Relaxed structures: Pm-3m HoRh(100) on Pnma NiSi(011)

6 cells of HoRh(100) on 2 of NiSi(011), with [010] along [01-1]; the film is strained by +0.9% and −3.9% in the plane and +1.6% along its normal. The learned potential PET-MAD placed the film on the substrate, for up to three pairs of terminations. DFT then relaxed up to 6 Å on each side of the interface, with the rest of the substrate held and the rest of the film rigid, and the same atoms of each slab alone.

The interface (24 Ho, 40 Ni, 24 Rh and 40 Si atoms), relaxed in r2SCAN+rVV10:
128
Lattice="0 6.486 0 -10.218 0 0 0 0 40.32" pbc="T T F"
Si -8.537 4.678 6.943
Si -3.428 4.678 6.943
Si -9.343 1.439 6.951
Si -4.234 1.439 6.951
Ni -7.664 0.145 7.675
Ni -2.555 0.145 7.675
Ni -5.11 3.39 7.674
Ni -0.001 3.39 7.674
Ni -7.732 2.756 7.92
Ni -2.623 2.756 7.92
Ni -10.148 5.998 7.914
Ni -5.039 5.998 7.914
Si -6.041 1.446 8.596
Si -0.932 1.446 8.596
Si -6.731 4.692 8.594
Si -1.622 4.692 8.594
Si -9.281 2.918 9.659
Si -4.172 2.918 9.659
Si -8.6 6.159 9.658
Si -3.491 6.159 9.658
Ni -7.611 1.607 10.392
Ni -2.502 1.607 10.392
Ni -5.161 4.851 10.392
Ni -0.052 4.851 10.392
Ni -10.191 1.036 10.719
Ni -5.082 1.036 10.719
Ni -7.689 4.28 10.722
Ni -2.58 4.28 10.722
Si -6.03 2.966 11.503
Si -0.921 2.966 11.503
Si -6.741 6.21 11.502
Si -1.632 6.21 11.502
Si -8.578 1.331 12.445
Si -3.469 1.331 12.445
Si -9.304 4.574 12.445
Si -4.195 4.574 12.445
Ni -5.15 0.033 13.221
Ni -0.041 0.033 13.221
Ni -7.622 3.276 13.221
Ni -2.513 3.276 13.221
Ni -10.177 2.69 13.571
Ni -5.068 2.69 13.571
Ni -7.705 5.933 13.571
Ni -2.595 5.933 13.571
Si -6.749 1.392 14.347
Si -1.64 1.392 14.347
Si -6.023 4.635 14.347
Si -0.914 4.635 14.347
Si -8.585 3.024 15.312
Si -3.466 3.018 15.315
Si -9.297 6.267 15.312
Si -4.197 6.261 15.315
Ni -5.132 1.709 16.108
Ni -0.04 1.718 16.073
Ni -7.624 4.962 16.073
Ni -2.531 4.951 16.109
Ni -7.694 1.135 16.426
Ni -2.613 1.137 16.409
Ni -10.189 4.378 16.426
Ni -5.05 4.38 16.41
Si -6.725 3.079 17.149
Si -1.641 3.061 17.215
Si -6.023 6.305 17.215
Si -0.939 6.322 17.15
Si -9.307 1.359 18.186
Si -8.575 4.602 18.187
Si -4.192 1.396 18.271
Si -3.471 4.638 18.272
Ni -7.598 0.068 18.888
Ni -2.476 0.108 18.869
Ni -0.066 3.311 18.888
Ni -5.188 3.35 18.868
Ni -7.679 2.658 19.092
Ni -10.204 5.901 19.093
Ni -2.53 2.718 19.257
Ni -5.134 5.961 19.255
Si -0.814 1.367 19.976
Si -6.849 4.61 19.975
Si -5.927 1.483 20.142
Si -1.739 4.727 20.143
Rh -4.213 2.876 21.253
Rh -3.454 6.118 21.254
Rh -0.416 3.159 21.473
Rh -7.249 6.401 21.473
Rh -7.253 2.926 21.623
Rh -0.412 6.169 21.624
Ho -2.189 1.435 22.884
Ho -5.477 4.677 22.886
Ho -8.998 1.407 23.091
Ho -5.486 1.37 23.115
Ho -8.885 4.65 23.092
Ho -2.18 4.614 23.115
Rh -7.206 3.028 24.763
Rh -3.844 3.018 24.771
Rh -0.446 3.018 24.763
Rh -7.22 6.262 24.763
Rh -3.822 6.261 24.771
Rh -0.46 6.271 24.763
Ho -8.942 1.4 26.45
Ho -5.536 1.4 26.45
Ho -2.13 1.4 26.45
Ho -8.942 4.643 26.45
Ho -5.536 4.643 26.45
Ho -2.13 4.643 26.45
Rh -7.239 3.021 28.164
Rh -3.833 3.021 28.164
Rh -0.427 3.021 28.164
Rh -7.239 6.264 28.164
Rh -3.833 6.264 28.164
Rh -0.427 6.264 28.164
Ho -8.938 1.402 29.893
Ho -5.532 1.402 29.893
Ho -2.126 1.402 29.893
Ho -8.938 4.645 29.893
Ho -5.532 4.645 29.893
Ho -2.126 4.645 29.893
Rh -7.241 3.02 31.709
Rh -3.835 3.02 31.709
Rh -0.429 3.02 31.709
Rh -7.241 6.263 31.709
Rh -3.835 6.263 31.709
Rh -0.429 6.263 31.709
Ho -8.941 1.4 33.324
Ho -5.535 1.4 33.324
Ho -2.129 1.4 33.324
Ho -8.941 4.643 33.324
Ho -5.535 4.643 33.324
Ho -2.129 4.643 33.324

The strained slab of Pm-3m HoRh(100) alone (24 Ho and 24 Rh atoms), relaxed in r2SCAN+rVV10:
48
Lattice="0 6.486 0 -10.218 0 0 0 0 25.6" pbc="T T F"
Rh -7.237 3.058 7.093
Rh -3.831 3.058 7.093
Rh -0.425 3.058 7.093
Rh -7.237 6.301 7.093
Rh -3.831 6.301 7.093
Rh -0.425 6.301 7.093
Ho -8.939 1.437 8.404
Ho -5.533 1.437 8.404
Ho -2.127 1.437 8.404
Ho -8.939 4.68 8.404
Ho -5.533 4.68 8.404
Ho -2.127 4.68 8.404
Rh -7.236 3.059 10.159
Rh -3.83 3.059 10.159
Rh -0.424 3.059 10.159
Rh -7.236 6.302 10.159
Rh -3.83 6.302 10.159
Rh -0.424 6.302 10.159
Ho -8.938 1.438 11.797
Ho -5.532 1.438 11.797
Ho -2.127 1.438 11.797
Ho -8.938 4.681 11.797
Ho -5.532 4.681 11.797
Ho -2.127 4.681 11.797
Rh -7.235 3.059 13.512
Rh -3.829 3.059 13.512
Rh -0.423 3.059 13.512
Rh -7.235 6.302 13.512
Rh -3.829 6.302 13.512
Rh -0.423 6.302 13.512
Ho -8.935 1.44 15.241
Ho -5.529 1.44 15.241
Ho -2.123 1.44 15.241
Ho -8.935 4.683 15.241
Ho -5.529 4.683 15.241
Ho -2.123 4.683 15.241
Rh -7.238 3.058 17.057
Rh -3.832 3.058 17.057
Rh -0.426 3.058 17.057
Rh -7.238 6.301 17.057
Rh -3.832 6.301 17.057
Rh -0.426 6.301 17.057
Ho -8.938 1.438 18.672
Ho -5.532 1.438 18.672
Ho -2.126 1.438 18.672
Ho -8.938 4.681 18.672
Ho -5.532 4.681 18.672
Ho -2.126 4.681 18.672

The interface (24 Ho, 40 Ni, 24 Rh and 40 Si atoms), relaxed in r2SCAN+rVV10:
128
Lattice="0 6.486 0 -10.218 0 0 0 0 40.32" pbc="T T F"
Si -8.537 4.678 6.748
Si -3.428 4.678 6.748
Si -9.343 1.439 6.757
Si -4.234 1.439 6.757
Ni -7.664 0.145 7.48
Ni -2.555 0.145 7.48
Ni -5.11 3.39 7.479
Ni -0.001 3.39 7.479
Ni -7.732 2.756 7.726
Ni -2.623 2.756 7.726
Ni -10.148 5.998 7.72
Ni -5.039 5.998 7.72
Si -6.041 1.446 8.402
Si -0.932 1.446 8.402
Si -6.731 4.692 8.399
Si -1.622 4.692 8.399
Si -9.281 2.918 9.464
Si -4.172 2.918 9.464
Si -8.6 6.159 9.463
Si -3.491 6.159 9.463
Ni -7.611 1.607 10.197
Ni -2.502 1.607 10.197
Ni -5.161 4.851 10.198
Ni -0.052 4.851 10.198
Ni -10.191 1.036 10.524
Ni -5.082 1.036 10.524
Ni -7.689 4.28 10.528
Ni -2.58 4.28 10.528
Si -6.03 2.966 11.309
Si -0.921 2.966 11.309
Si -6.741 6.21 11.307
Si -1.632 6.21 11.307
Si -8.578 1.331 12.25
Si -3.469 1.331 12.25
Si -9.304 4.574 12.25
Si -4.195 4.574 12.25
Ni -5.15 0.033 13.027
Ni -0.041 0.033 13.027
Ni -7.622 3.276 13.027
Ni -2.513 3.276 13.027
Ni -10.177 2.69 13.377
Ni -5.068 2.69 13.377
Ni -7.705 5.933 13.377
Ni -2.595 5.933 13.377
Si -6.749 1.392 14.153
Si -1.64 1.392 14.153
Si -6.023 4.635 14.153
Si -0.914 4.635 14.153
Si -8.577 2.995 15.113
Si -3.49 3.003 15.118
Si -9.304 6.239 15.113
Si -4.178 6.246 15.119
Ni -5.15 1.685 15.89
Ni -0.028 1.683 15.897
Ni -7.637 4.926 15.896
Ni -2.519 4.929 15.889
Ni -7.718 1.111 16.205
Ni -2.603 1.118 16.249
Ni -10.165 4.354 16.201
Ni -5.066 4.36 16.25
Si -1.618 3.049 16.945
Si -6.722 3.03 17.031
Si -6.052 6.29 16.954
Si -0.945 6.273 17.026
Si -9.305 1.296 18.02
Si -4.211 1.303 18.043
Si -8.586 4.543 18.016
Si -3.462 4.546 18.044
Ni -7.62 0.001 18.671
Ni -0.051 3.239 18.658
Ni -2.489 0.015 18.778
Ni -5.181 3.262 18.787
Ni -2.546 2.564 18.921
Ni -5.123 5.811 18.933
Ni -7.727 2.629 19.046
Ni -10.166 5.872 19.047
Si -6.03 1.306 19.705
Si -1.635 4.541 19.698
Si -0.801 1.402 19.833
Si -6.884 4.642 19.824
Ho -8.655 0.371 21.491
Ho -9.318 3.619 21.489
Ho -5.87 2.993 21.902
Ho -2.462 2.979 21.905
Ho -5.339 6.217 21.937
Ho -1.918 6.235 21.879
Rh -0.404 1.608 23.408
Rh -7.382 4.839 23.459
Rh -3.912 1.438 23.621
Rh -7.326 1.532 23.58
Rh -3.865 4.681 23.62
Rh -0.457 4.779 23.566
Ho -9.013 3.179 25.181
Ho -9 6.424 25.181
Ho -5.633 3.113 25.279
Ho -2.176 3.096 25.274
Ho -5.606 6.342 25.288
Ho -2.15 6.355 25.271
Rh -7.3 1.501 26.959
Rh -3.894 1.501 26.959
Rh -0.488 1.501 26.959
Rh -7.3 4.744 26.959
Rh -3.894 4.744 26.959
Rh -0.488 4.744 26.959
Ho -9.003 3.122 28.673
Ho -5.597 3.122 28.673
Ho -2.191 3.122 28.673
Ho -9.003 6.365 28.673
Ho -5.597 6.365 28.673
Ho -2.191 6.365 28.673
Rh -7.302 1.499 30.338
Rh -3.896 1.499 30.338
Rh -0.49 1.499 30.338
Rh -7.302 4.742 30.338
Rh -3.896 4.742 30.338
Rh -0.49 4.742 30.338
Ho -9.006 3.116 32.145
Ho -5.6 3.116 32.145
Ho -2.194 3.116 32.145
Ho -9.006 6.359 32.145
Ho -5.6 6.359 32.145
Ho -2.194 6.359 32.145
Rh -7.304 1.495 33.537
Rh -3.898 1.495 33.537
Rh -0.492 1.495 33.537
Rh -7.304 4.738 33.537
Rh -3.898 4.738 33.537
Rh -0.492 4.738 33.537

The strained slab of Pm-3m HoRh(100) alone (24 Ho and 24 Rh atoms), relaxed in r2SCAN+rVV10:
48
Lattice="0 6.486 0 -10.218 0 0 0 0 25.6" pbc="T T F"
Ho -9.018 3.062 7.02
Ho -5.613 3.064 7.021
Ho -2.207 3.062 7.021
Ho -9.02 6.305 7.021
Ho -5.614 6.307 7.021
Ho -2.208 6.305 7.021
Rh -7.317 1.441 8.553
Rh -3.911 1.441 8.553
Rh -0.505 1.44 8.553
Rh -7.317 4.684 8.553
Rh -3.911 4.684 8.553
Rh -0.505 4.683 8.553
Ho -9.02 3.062 10.408
Ho -5.614 3.062 10.408
Ho -2.208 3.062 10.408
Ho -9.019 6.305 10.408
Ho -5.613 6.305 10.408
Ho -2.207 6.305 10.408
Rh -7.317 1.44 12.088
Rh -3.911 1.44 12.088
Rh -0.505 1.44 12.088
Rh -7.317 4.683 12.088
Rh -3.911 4.683 12.088
Rh -0.505 4.683 12.088
Ho -9.02 3.062 13.803
Ho -5.614 3.062 13.803
Ho -2.208 3.062 13.803
Ho -9.02 6.305 13.803
Ho -5.614 6.305 13.803
Ho -2.208 6.305 13.803
Rh -7.319 1.438 15.467
Rh -3.913 1.438 15.467
Rh -0.507 1.438 15.467
Rh -7.319 4.681 15.467
Rh -3.913 4.681 15.467
Rh -0.507 4.681 15.467
Ho -9.023 3.056 17.275
Ho -5.617 3.056 17.275
Ho -2.211 3.056 17.275
Ho -9.023 6.299 17.275
Ho -5.617 6.299 17.275
Ho -2.211 6.299 17.275
Rh -7.321 1.435 18.666
Rh -3.916 1.435 18.666
Rh -0.51 1.435 18.666
Rh -7.321 4.678 18.666
Rh -3.916 4.678 18.666
Rh -0.51 4.678 18.666
